Relaxed surfaces of BaNi2B2 (Cmcm)

Miller indices refer to the conventional cell with roughly a = 6.2 Å, b = 4.7 Å, c = 10.6 Å. A slab's termination, or an adsorbate's site, needn't be the most stable one. Unless it was free, the lattice is the bulk crystal's, which may come from another functional.

A (001) slab with Ba beyond the crystal's formula (4 B, 3 Ba and 4 Ni atoms), relaxed in r2SCAN:
11
Lattice="3.8911 0 0 -0.989 3.7633 0 0 0 26.7999" pbc="T T F"
Ba 1.051 1.362 7.985
B 2.393 3.103 10.415
Ni 2.446 1.103 10.647
Ni 0.445 2.646 10.647
B 0.502 0.651 10.884
Ba 1.878 2.436 13.4
B 0.502 0.651 15.916
Ni 2.446 1.103 16.152
Ni 0.445 2.646 16.152
B 2.393 3.103 16.385
Ba 1.051 1.362 18.815

A (001) slab with Ba6Ni2 beyond the crystal's formula (8 B, 10 Ba and 10 Ni atoms), relaxed in r2SCAN:
28
Lattice="4.7524 0 0 0 6.1626 0 0 0 37.7997" pbc="T T F"
Ba 1.425 1.312 9.12
Ba 3.802 4.335 10.073
Ni 3.785 1.018 11.046
Ba 1.384 0.426 13.211
Ba 3.772 3.416 13.556
B 3.658 0.352 15.925
B 1.291 3.432 15.955
Ni 2.119 1.611 16.126
Ni 2.118 5.254 16.116
Ni 4.496 2.169 16.159
Ni 4.496 4.695 16.158
B 0.582 0.35 16.3
B 2.944 3.432 16.408
Ba 2.782 0.33 18.9
Ba 0.414 3.42 18.9
B 2.944 3.432 21.392
B 0.582 0.35 21.5
Ni 4.496 2.169 21.641
Ni 4.496 4.695 21.641
Ni 2.119 1.611 21.673
Ni 2.118 5.254 21.683
B 1.291 3.432 21.845
B 3.658 0.352 21.874
Ba 3.772 3.416 24.244
Ba 1.384 0.426 24.589
Ni 3.785 1.018 26.754
Ba 3.802 4.335 27.727
Ba 1.425 1.312 28.679

A (001) slab with Ba6Ni2 beyond the crystal's formula (8 B, 10 Ba and 10 Ni atoms), relaxed in r2SCAN:
28
Lattice="3.8911 0 0 -1.9132 7.5267 0 0 0 37.7997" pbc="T T F"
Ba 0.044 1.855 9.572
Ba 1.97 5.53 9.685
Ni 0.046 4.13 11.426
Ba 1.926 2.517 13.321
Ba 2.312 6.203 13.428
B 0.042 4.391 15.907
B 2.945 0.623 15.99
Ni 1.001 1.077 16.088
Ni 0.093 6.378 16.139
Ni 3.007 2.614 16.18
Ni 1.997 4.842 16.167
B 1.062 3.067 16.283
B 2.05 6.832 16.398
Ba 2.166 1.284 18.9
Ba -0.364 5.03 18.9
B 2.05 6.832 21.401
B 1.062 3.067 21.517
Ni 3.007 2.614 21.619
Ni 1.997 4.842 21.633
Ni 1.001 1.077 21.712
Ni 0.093 6.378 21.66
B 2.945 0.623 21.809
B 0.042 4.391 21.893
Ba 2.312 6.203 24.372
Ba 1.926 2.517 24.479
Ni 0.046 4.13 26.374
Ba 1.97 5.53 28.114
Ba 0.044 1.855 28.228

A (001) slab (8 B, 4 Ba and 8 Ni atoms), relaxed in r2SCAN:
20
Lattice="4.7524 0 0 0 6.1626 0 0 0 26.7999" pbc="T T F"
Ba 1.554 0 8.17
B 1.557 3.081 10.406
B 3.943 0 10.523
Ni 0.021 1.825 10.582
Ni 0.021 4.337 10.582
Ni 2.399 1.261 10.667
B 3.247 3.081 10.663
Ni 2.399 4.902 10.667
B 0.846 0 10.952
Ba 0.644 3.081 13.322
Ba 3.02 0 13.478
B 3.222 3.081 15.847
B 0.87 0 16.137
Ni 0.023 1.821 16.132
Ni 0.023 4.342 16.132
Ni 2.397 1.256 16.218
Ni 2.397 4.907 16.218
B 1.567 3.081 16.277
B 3.933 0 16.394
Ba 3.931 3.081 18.63

A (001) slab with Ba6Ni6 beyond the crystal's formula (8 B, 10 Ba and 14 Ni atoms), relaxed in r2SCAN:
32
Lattice="4.7524 0 0 0 6.1626 0 0 0 37.7997" pbc="T T F"
Ba 3.81 1.92 8.216
Ba 1.172 4.966 9.958
Ni 2.161 1.855 10.562
Ni 4.611 1.751 10.871
Ni 3.387 3.626 11.369
Ba 3.291 0.184 13.223
Ba 0.979 3.171 13.387
B 1.03 0.189 15.927
B 3.404 3.272 15.978
Ni 2.568 1.451 16.13
Ni 0.192 4.532 16.14
Ni 2.568 5.092 16.133
Ni 0.19 2.007 16.154
B 4.106 0.188 16.296
B 1.734 3.272 16.365
Ba 1.922 0.206 18.9
Ba 4.301 3.287 18.9
B 1.734 3.272 21.435
B 4.106 0.188 21.504
Ni 0.19 2.007 21.645
Ni 2.568 1.451 21.669
Ni 0.192 4.532 21.66
Ni 2.568 5.092 21.667
B 3.404 3.272 21.822
B 1.03 0.189 21.873
Ba 0.979 3.171 24.412
Ba 3.291 0.184 24.577
Ni 3.387 3.626 26.43
Ni 4.611 1.751 26.929
Ni 2.161 1.855 27.238
Ba 1.172 4.966 27.842
Ba 3.81 1.92 29.584
